Relaxed surfaces of Li5ReO6 (C2/m)

Miller indices refer to the conventional cell with roughly a = 5.1 Å, b = 8.7 Å, c = 5.0 Å, beta = 110.2°. A slab's termination, or an adsorbate's site, needn't be the most stable one. Unless it was free, the lattice is the bulk crystal's, which may come from another functional.

A (11-1) slab (15 Li, 18 O and 3 Re atoms), relaxed in r2SCAN+rVV10:
36
Lattice="4.993 0 0 1.6587 5.4827 0 0 0 25.282" pbc="T T F"
O 1.744 2.437 7.308
Li 3.347 3.348 7.838
Li 2.735 0.762 7.932
O 4.997 4.324 8.297
O 4.306 1.758 8.364
Re 0.827 2.726 8.832
Li 4.922 0.019 9.218
O 1.596 1.086 9.495
O 2.347 3.705 9.488
Li 3.32 2.03 10.225
Li 4.047 4.709 10.158
O 5.091 2.955 10.586
O 4.071 0.264 10.947
Li 0.833 1.272 11.389
Li 1.687 3.908 11.424
O 2.551 2.111 12.09
O 3.444 5.034 12.069
Re 3.314 0.479 12.641
Li 4.144 3.22 12.641
O 4.843 1.407 13.213
O 5.736 4.33 13.192
Li 1.608 2.532 13.858
Li 2.461 5.169 13.893
O 2.558 0.694 14.335
O 3.197 3.486 14.696
Li 4.241 1.731 15.124
Li 4.968 4.411 15.057
O 0.948 2.735 15.794
O 1.699 5.355 15.787
Li 1.706 0.939 16.064
Re 2.467 3.714 16.45
O 3.982 4.683 16.918
O 3.291 2.117 16.985
Li 3.894 0.196 17.35
Li 4.941 3.093 17.444
O 1.551 4.004 17.974

A (010) slab (15 Li, 18 O and 3 Re atoms), relaxed in r2SCAN+rVV10:
36
Lattice="4.9727 0 0 1.7054 4.7049 0 0 0 26.2274" pbc="T T F"
Li 0 0 7.528
O 1.721 1.094 7.485
Li 3.339 2.352 7.512
O 4.957 3.611 7.485
Re 2.486 0 8.754
O 4.03 1.094 8.763
Li 0.853 2.352 8.8
O 2.648 3.611 8.763
O 1.72 1.074 10.12
O 4.959 3.631 10.12
Li 3.339 2.352 10.244
Li 0 0 10.363
Li 0.853 2.352 11.571
Li 2.486 0 11.656
O 4.115 1.267 11.783
O 2.563 3.438 11.783
Li 0 0 13.114
O 1.819 1.273 13.114
Re 3.339 2.352 13.114
O 4.859 3.432 13.114
O 4.115 1.267 14.445
O 2.563 3.438 14.445
Li 2.486 0 14.571
Li 0.853 2.352 14.657
Li 0 0 15.865
Li 3.339 2.352 15.984
O 1.72 1.074 16.108
O 4.959 3.631 16.108
Li 0.853 2.352 17.428
Re 2.486 0 17.474
O 4.03 1.094 17.464
O 2.648 3.611 17.464
Li 0 0 18.699
O 1.721 1.094 18.742
Li 3.339 2.352 18.715
O 4.957 3.611 18.742

A (11-1) slab (25 Li, 30 O and 5 Re atoms), relaxed in r2SCAN+rVV10 with the first 22 atoms held:
60
Lattice="4.993 0 0 1.6587 5.4827 0 0 0 32.6675" pbc="T T F"
O 4.845 1.409 13.221
O 5.742 4.336 13.197
Li 1.563 2.49 13.832
Li 2.475 5.207 13.873
O 2.546 0.695 14.329
O 3.234 3.484 14.645
Li 4.216 1.688 15.142
Li 4.963 4.454 15.102
O 0.935 2.769 15.754
O 1.696 5.325 15.778
Li 1.636 0.958 16.334
Re 2.465 3.699 16.334
O 3.234 2.073 16.89
O 3.996 4.63 16.914
Li 4.048 0.228 17.525
Li 4.96 2.944 17.566
O 1.697 3.915 18.022
O 0.726 1.221 18.338
Li 2.455 2.192 18.794
Li 3.367 4.908 18.835
O 3.42 0.506 19.447
O 4.181 3.063 19.471
O 1.745 2.439 7.308
Li 3.349 3.349 7.838
Li 2.736 0.763 7.933
O 4.998 4.325 8.297
O 4.307 1.759 8.364
Re 0.829 2.727 8.832
Li 4.923 0.02 9.219
O 1.596 1.086 9.495
O 2.348 3.706 9.488
Li 3.321 2.03 10.226
Li 4.049 4.709 10.158
O 5.093 2.955 10.587
O 4.072 0.266 10.949
Li 0.834 1.271 11.385
Li 1.689 3.911 11.423
O 2.552 2.111 12.089
O 3.446 5.032 12.066
Re 3.313 0.477 12.646
Li 4.146 3.22 12.643
Re 4.952 1.439 20.021
Li 5.778 4.179 20.025
O 1.485 2.366 20.601
O 2.378 5.288 20.579
Li 3.242 3.488 21.244
Li 2.438 0.645 21.282
O 4.193 1.65 21.719
O 4.83 4.443 22.08
Li 6.602 5.368 22.441
Li 0.881 2.689 22.509
O 1.675 0.829 23.173
O 2.582 3.692 23.18
Li 3.342 1.896 23.449
Re 4.101 4.672 23.836
O 3.958 0.157 24.303
O 4.925 3.074 24.37
Li 0.535 1.152 24.735
Li 1.582 4.049 24.829
O 3.185 4.96 25.36
